Relaxed structures from a DFT study of these cases:
- bis(ethylcyclopentadienyl)ruthenium adsorbed on a full inhibitor layer of 3-hexyne (bound by hexyne + H* → C6H11*; 2.7 per nm²) on amorphous TiO2 with 4.1 OH per nm²
- the reaction O-[C6H11]* + Ru(EtCp)2 → O-Ru(EtCp)* + [C6H11]EtCp (Ru(EtCp)2 = bis(ethylcyclopentadienyl)ruthenium) at a full inhibitor layer of 3-hexyne (bound by hexyne + H* → C6H11*; 2.7 per nm²) on amorphous TiO2 with 4.1 OH per nm²
- the reaction O-H* + Ru(EtCp)2 → O-Ru(EtCp)* + EtCpH (Ru(EtCp)2 = bis(ethylcyclopentadienyl)ruthenium) at a full inhibitor layer of 3-hexyne (bound by hexyne + H* → C6H11*; 2.7 per nm²) on amorphous TiO2 with 4.1 OH per nm²
- bis(ethylcyclopentadienyl)ruthenium adsorbed on a full inhibitor layer of 3-hexyne (bound by hexyne + H* → C6H11*; 2.7 per nm²), less one molecule per cell, on amorphous TiO2 with 4.1 OH per nm²
- the reaction O-H* + Ru(EtCp)2 → O-Ru(EtCp)* + EtCpH (Ru(EtCp)2 = bis(ethylcyclopentadienyl)ruthenium) at a full inhibitor layer of 3-hexyne (bound by hexyne + H* → C6H11*; 2.7 per nm²), less one molecule per cell, on amorphous TiO2 with 4.1 OH per nm²
- the reaction O-[C6H11]* + Ru(EtCp)2 → O-Ru(EtCp)* + [C6H11]EtCp (Ru(EtCp)2 = bis(ethylcyclopentadienyl)ruthenium) at a full inhibitor layer of 3-hexyne (bound by hexyne + H* → C6H11*; 2.7 per nm²), less one molecule per cell, on amorphous TiO2 with 4.1 OH per nm²

They can include metastable forms and reference structures, such as a clean host or a free molecule. Learned potentials proposed many of the starting structures, and made any amorphous part.

A slab (C32H54O75RuTi36), relaxed in r2SCAN+rVV10 with the first 47 atoms held:
198
Lattice="13 0 0 -6.5 11.2583 0 0 0 32.5" pbc="T T F"
O 7.145 3.862 6
O -3.152 5.491 6.403
O 4.19 3.112 6.476
O 3.922 0.177 6.751
Ti 8.773 4.061 6.781
O -2.293 8.465 6.923
O 9.6 2.466 7.042
Ti 5.65 3.967 7.07
Ti -2.344 6.75 7.476
Ti 3.905 1.723 7.724
O 5.365 5.664 7.66
Ti -2.189 10.043 7.885
O -0.652 6.258 7.987
Ti 9.406 1.253 8.396
O 8.118 4.448 8.43
O 4.618 8.38 8.356
O 4.009 11.092 8.418
O 5.609 2.754 8.466
O 7.615 0.843 8.588
O 2.293 1.978 8.579
O -0.467 9.516 8.633
O -3.709 9.711 8.83
Ti 5.281 6.845 9.042
O 4.681 0.531 9.054
O -3.212 6.684 9.059
O 7.301 7.459 9.077
O 1.489 4.777 9.332
O 6.505 10.214 9.358
Ti 4.756 9.804 9.48
Ti 6.247 1.338 9.596
Ti 8.244 5.801 9.605
Ti 0.101 5.889 9.558
Ti -5.105 9.102 9.731
O 9.809 2.031 9.945
O 3.756 6.204 9.909
Ti 1.299 1.832 10.098
Ti 0.307 9.35 10.187
O 2.165 9.78 10.227
O -0.526 1.768 10.281
O 6.402 5.481 10.282
O 0.693 7.411 10.531
Ti 2.87 4.807 10.566
O -1.097 5.112 10.661
O 4.293 3.589 10.766
O 5.373 8.192 10.752
O -0.17 11.157 10.923
O 1.778 0.325 10.963
O 6.777 2.58 11.049
Ti 10.988 1.413 11.193
O 8.907 5.042 11.156
O 1.806 3.09 11.326
O -1.385 8.983 11.28
O 4.389 10.714 11.276
O -4.391 8.743 11.433
Ti 5.8 4.274 11.46
Ti -2.454 4.953 11.84
Ti 2.666 10.129 11.964
O 10.702 3.052 12.135
O 1.95 5.507 12.11
O 8.779 0.712 12.154
Ti 1.508 7.301 12.304
Ti -2.844 8.568 12.337
O 4.686 5.597 12.42
Ti 5.095 7.51 12.367
O 3.125 8.118 12.385
O 0.936 9.352 12.432
O -2.432 6.756 12.547
Ti -0.756 10.415 12.605
Ti 2.146 0.105 12.731
Ti 7.452 1.852 12.651
O -2.705 10.601 12.739
O 6.809 7.001 12.994
O 11.9 1.172 13.092
Ti 1.85 3.448 13.193
O 6.387 3.89 13.287
O 6.252 0.752 13.424
O 5.449 8.978 13.481
O 2.146 1.683 13.554
O -5.591 10.376 13.624
O -2.272 4.723 13.805
Ti -1.492 2.984 13.871
O 0.222 3.68 13.928
O 0.479 6.927 13.86
H 0.232 5.995 13.982
Ti 7.323 8.401 14.004
O -1.146 9.16 13.967
Ti 5.383 10.811 13.968
O 8.378 2.558 14.117
O -3.761 8.185 14.068
O 3.474 10.47 14.076
O 3.203 4.052 14.243
Ti 4.77 4.951 14.259
Ti -2.947 6.427 14.446
H 7.094 0.318 14.905
O 4.435 6.593 14.894
Ti 7.5 4.116 15.026
H 4.694 0.204 15.103
O 8.516 5.615 15.067
Ti -0.421 8.287 15.345
O 10.745 2.336 15.359
O 7.825 0.278 15.55
H 0.757 1.826 15.482
O 1.385 8.789 15.502
O -1.643 6.829 15.569
H 3.53 1.394 15.66
O 5.888 4.475 15.685
O 6.807 8.173 15.686
Ti 2.695 9.978 15.706
O 5.785 11.17 15.673
Ti 9.023 1.794 15.787
C 4.363 0.763 15.973
H 5.183 1.412 16.289
Ti 5.15 7.593 16.326
O 8.173 3.143 16.523
C 0.65 1.7 16.558
O 3.959 8.99 16.555
H 0.623 3.848 16.741
O -0.991 9.262 16.75
H -3.268 10.341 16.701
C -0.182 0.466 16.781
O 9.661 0.306 16.949
H 1.661 1.508 16.931
H 3.397 4.138 16.89
H -0.951 3.105 17.016
H 8.105 6.881 17.111
C -2.529 11.051 17.086
C 0.117 2.991 17.189
H 10.571 0.307 17.291
C -1.333 10.278 17.561
H 4.152 2.771 17.694
C 3.493 3.625 17.848
H 10.198 4.801 17.76
H 1.801 5.413 17.84
O 5.511 6.804 17.807
H 3.511 0.325 17.923
H -4.872 9.42 17.931
H 1.379 7.991 17.996
H 5.496 10.244 18.009
C 6.08 11.161 17.981
H 2.508 3.252 18.129
H -0.505 6.314 18.078
C 8.278 7.207 18.126
H 6.71 1.989 18.316
H 0.293 3.031 18.264
H 7.826 4.44 18.486
C 2.179 6.105 18.588
C -4.749 8.552 18.558
C -0.573 10.571 18.628
H 9.995 3.304 18.673
C 9.956 4.393 18.744
H 5.11 4.751 18.698
C 1.291 7.284 18.833
H 0.304 9.95 18.794
C 4.067 4.519 18.927
C -0.171 6.854 18.969
H 0.915 1.138 19.112
H -0.835 7.71 19.103
H 3.83 8.713 19.055
C 8.563 4.838 19.187
C 3.337 5.808 19.188
C 8.437 6.323 19.243
C 0.091 0.439 19.278
C 6.803 1.56 19.315
H 4.753 0.915 19.434
H 7.812 1.148 19.399
H -2.274 4.724 19.444
C 5.747 0.475 19.549
Ru 6.557 7.419 19.543
H 11.639 2.019 19.605
H 1.599 7.835 19.727
H -0.289 6.181 19.822
C 4.323 8.15 19.837
H 4.081 3.942 19.859
H -5.993 10.865 19.853
H 6.704 2.371 20.041
C -4.633 8.526 19.985
C 11.996 1.119 20.107
H 11.134 0.459 20.238
H 8.327 4.421 20.171
C 3.919 6.731 20.243
C 8.512 7.158 20.399
H 5.816 0.129 20.588
H -4.597 9.385 20.638
C 5.202 8.677 20.776
H 5.752 4.266 20.928
C 5.228 6.356 20.944
H 5.462 9.716 20.914
H 3.131 6.851 21.014
H -0.637 1.403 21.096
H 8.657 6.808 21.411
C 5.755 7.566 21.494
C 5.529 5.059 21.642
H 3.475 4.441 22.004
H 6.443 5.199 22.23
H 6.429 7.633 22.336
C 4.394 4.616 22.567
H 4.649 3.692 23.089
H 4.181 5.383 23.316

A slab (C19H34O75RuTi36), relaxed in r2SCAN+rVV10 with the first 47 atoms held:
165
Lattice="13 0 0 -6.5 11.2583 0 0 0 32.5" pbc="T T F"
O 7.145 3.862 6
O -3.152 5.491 6.403
O 4.19 3.112 6.476
O 3.922 0.177 6.751
Ti 8.773 4.061 6.781
O -2.293 8.465 6.923
O 9.6 2.466 7.042
Ti 5.65 3.967 7.07
Ti -2.344 6.75 7.476
Ti 3.905 1.723 7.724
O 5.365 5.664 7.66
Ti -2.189 10.043 7.885
O -0.652 6.258 7.987
Ti 9.406 1.253 8.396
O 8.118 4.448 8.43
O 4.618 8.38 8.356
O 4.009 11.092 8.418
O 5.609 2.754 8.466
O 7.615 0.843 8.588
O 2.293 1.978 8.579
O -0.467 9.516 8.633
O -3.709 9.711 8.83
Ti 5.281 6.845 9.042
O 4.681 0.531 9.054
O -3.212 6.684 9.059
O 7.301 7.459 9.077
O 1.489 4.777 9.332
O 6.505 10.214 9.358
Ti 4.756 9.804 9.48
Ti 6.247 1.338 9.596
Ti 8.244 5.801 9.605
Ti 0.101 5.889 9.558
Ti -5.105 9.102 9.731
O 9.809 2.031 9.945
O 3.756 6.204 9.909
Ti 1.299 1.832 10.098
Ti 0.307 9.35 10.187
O 2.165 9.78 10.227
O -0.526 1.768 10.281
O 6.402 5.481 10.282
O 0.693 7.411 10.531
Ti 2.87 4.807 10.566
O -1.097 5.112 10.661
O 4.293 3.589 10.766
O 5.373 8.192 10.752
O -0.17 11.157 10.923
O 1.778 0.325 10.963
O 6.781 2.585 11.064
Ti 10.989 1.412 11.196
O 8.907 5.037 11.154
O 1.807 3.078 11.347
O -1.396 8.995 11.258
O 4.39 10.719 11.27
O -4.394 8.779 11.433
Ti 5.798 4.273 11.451
Ti -2.443 4.941 11.833
Ti 2.67 10.125 11.957
O 8.773 0.721 12.139
O 1.96 5.525 12.1
O 10.705 3.042 12.155
O 4.672 5.606 12.33
Ti 1.512 7.295 12.294
O 3.12 8.159 12.334
Ti -2.842 8.579 12.326
Ti 5.059 7.526 12.389
O 0.926 9.368 12.432
O -2.437 6.77 12.497
Ti 7.454 1.833 12.641
Ti -0.763 10.419 12.603
Ti 2.117 0.032 12.73
O -2.714 10.599 12.742
O 6.795 6.985 12.974
O 11.945 1.162 13.093
Ti 1.895 3.35 13.219
O 6.282 3.93 13.348
O 6.217 0.756 13.428
O 2.168 1.597 13.585
O 5.44 8.937 13.612
O -5.595 10.292 13.662
O -2.078 4.777 13.762
O 0.472 6.904 13.834
Ti -1.435 2.984 13.869
O -1.184 9.115 13.92
O 8.363 2.651 14.045
O 0.301 3.601 13.996
H 0.231 5.972 13.957
O 3.49 10.533 14.02
Ti 5.431 10.817 14.006
O -3.78 8.159 14.068
Ti 7.3 8.285 14.087
O 3.272 3.99 14.225
Ti 4.739 5.018 14.175
Ti -2.847 6.45 14.402
O 4.201 6.724 14.499
H 7.048 0.399 14.823
O 8.634 5.565 14.891
Ti 7.479 4.216 15.011
O 10.732 2.427 15.349
Ti -0.378 8.3 15.298
O 1.403 8.829 15.401
H -2.843 10.27 15.419
O 7.788 0.363 15.464
H 3.75 1.474 15.59
O -1.603 6.863 15.589
Ti 2.64 10.097 15.622
Ti 8.995 1.87 15.711
O 5.931 4.928 15.674
O 6.721 7.771 15.735
O 5.847 11.248 15.685
H 1.091 1.702 15.766
Ti 4.821 7.638 16.02
H 5.312 0.833 16.121
C 4.246 0.873 16.354
O 3.941 9.186 16.444
C -2.839 10.715 16.418
O 8.072 3.157 16.465
O -0.958 9.273 16.71
C 0.779 1.591 16.806
H -3.877 10.744 16.755
C -0.166 0.418 16.877
O 9.618 0.41 16.879
H -0.681 3.213 16.856
H 10.524 0.39 17.231
H 0.987 3.705 17.175
H 4.144 1.381 17.316
C 0.246 2.921 17.346
C -2.029 9.826 17.316
H 1.682 1.332 17.366
Ru 6.683 6.214 17.357
O 4.639 6.609 17.368
H 9.169 4.714 17.76
H -3.725 7.389 17.797
H 5.303 10.183 17.906
C 5.958 11.044 18.005
H 6.596 3.026 18.289
C 8.46 5.36 18.25
C 8.525 6.777 18.281
H 0.057 2.868 18.419
C -2.238 9.601 18.622
H -4.146 10.544 18.781
C 7.266 4.935 18.958
C 7.397 7.272 19.026
H -1.515 8.974 19.136
C 6.806 3.537 19.231
H 7.166 8.308 19.221
C 12.819 0.212 19.391
H 0.651 0.92 19.38
H 8.757 2.612 19.432
C -3.348 10.181 19.434
C 6.648 6.129 19.453
H 11.288 1.736 19.623
H 4.02 0.889 19.769
H 5.864 3.588 19.784
C 7.841 2.729 20.015
H 5.698 6.159 19.968
H 6.665 10.598 19.957
H 10.778 0.13 20.14
C 11.621 0.825 20.124
H -3.791 9.393 20.054
H 7.461 1.731 20.241
C 3.617 0.059 20.352
H 2.793 0.434 20.964
H 8.099 3.221 20.956
H -2.094 10.974 21.025
H 11.876 1.075 21.155
